Relaxed structures: Fm-3m Xe(111) on R3m Sb2TeSe2(0001)

1 cell of Xe(111) on 1 of Sb2TeSe2(0001), with [01-1] along [1-210]; the film is strained by −5.0% and −5.0% in the plane and +2.8% along its normal. The learned potential PET-MAD placed the film on the substrate, for up to three pairs of terminations. DFT then relaxed up to 6 Å on each side of the interface, with the rest of the substrate held and the rest of the film rigid, and the same atoms of each slab alone.

The interface (Sb6Se6Te3Xe6), relaxed in r2SCAN+rVV10:
21
Lattice="4.1135 0 0 -2.0567 3.5624 0 0 0 64" pbc="T T F"
Se 0.005 2.375 7.638
Sb -2.054 3.562 9.134
Se 2.062 1.19 10.964
Sb 0 2.375 12.813
Te 0 0 14.583
Se 2.057 1.188 17.571
Sb 0 2.375 19.078
Se 0 0 20.884
Sb 2.057 1.188 22.732
Te 0 2.375 24.502
Se 0 0 27.49
Sb 2.057 1.188 28.997
Se -0.004 2.377 30.838
Sb 4.109 0.001 32.671
Te 2.053 1.188 34.442
Xe 0.034 2.37 38.127
Xe -1.978 3.521 41.787
Xe 2.171 1.147 45.428
Xe 0.114 2.335 49.061
Xe -1.937 3.52 52.69
Xe 2.173 1.148 56.32

The strained slab of Fm-3m Xe(111) alone (Xe6), relaxed in r2SCAN+rVV10:
6
Lattice="4.1135 0 0 -2.0567 3.5624 0 0 0 32" pbc="T T F"
Xe 0.121 2.316 6.895
Xe -1.93 3.526 10.545
Xe 2.177 1.146 14.213
Xe 0.12 2.334 17.846
Xe -1.932 3.52 21.475
Xe 2.178 1.147 25.105
